Relaxed structures from a DFT study of gaseous RhCp(C2H4); name: (cyclopentadienyl)(ethylene)rhodium

They can include metastable forms and fragments. An ion may have rearranged or come apart. Learned potentials proposed many of the starting structures.

The cation of RhCp(C2H4) (7 C, 9 H and 1 Rh atoms, charge +1, doublet), relaxed in ωB97X-D3(BJ):
17
pbc="F F F"
Rh 0.359 -0.438 0.488
C 0.262 0.988 -1.095
C -0.736 1.304 -0.074
C -0.05 1.671 1.11
C 1.349 1.483 0.862
C 1.546 1.167 -0.521
H 0.048 0.719 -2.13
H -1.816 1.308 -0.224
H -0.505 1.955 2.059
H 2.144 1.628 1.596
H 2.503 1.003 -1.017
C -0.333 -2.203 -0.636
C -1.277 -1.906 0.327
H -0.491 -1.944 -1.687
H 0.46 -2.936 -0.436
H -2.213 -1.402 0.07
H -1.249 -2.398 1.308

The anion of RhCp(C2H4) (7 C, 9 H and 1 Rh atoms, charge -1, doublet), relaxed in ωB97X-D3(BJ):
17
pbc="F F F"
Rh 0.005 -0.44 0.265
C -0.077 1.498 -1.041
C -0.798 1.742 0.169
C 0.118 1.647 1.256
C 1.412 1.34 0.718
C 1.287 1.246 -0.698
H -0.495 1.505 -2.049
H -1.861 1.973 0.246
H -0.117 1.806 2.309
H 2.333 1.223 1.291
H 2.095 1.032 -1.399
C 0.063 -2.396 -0.414
C -1.245 -2.086 0.129
H 0.187 -2.526 -1.5
H 0.726 -3.058 0.166
H -2.107 -1.978 -0.546
H -1.526 -2.528 1.1
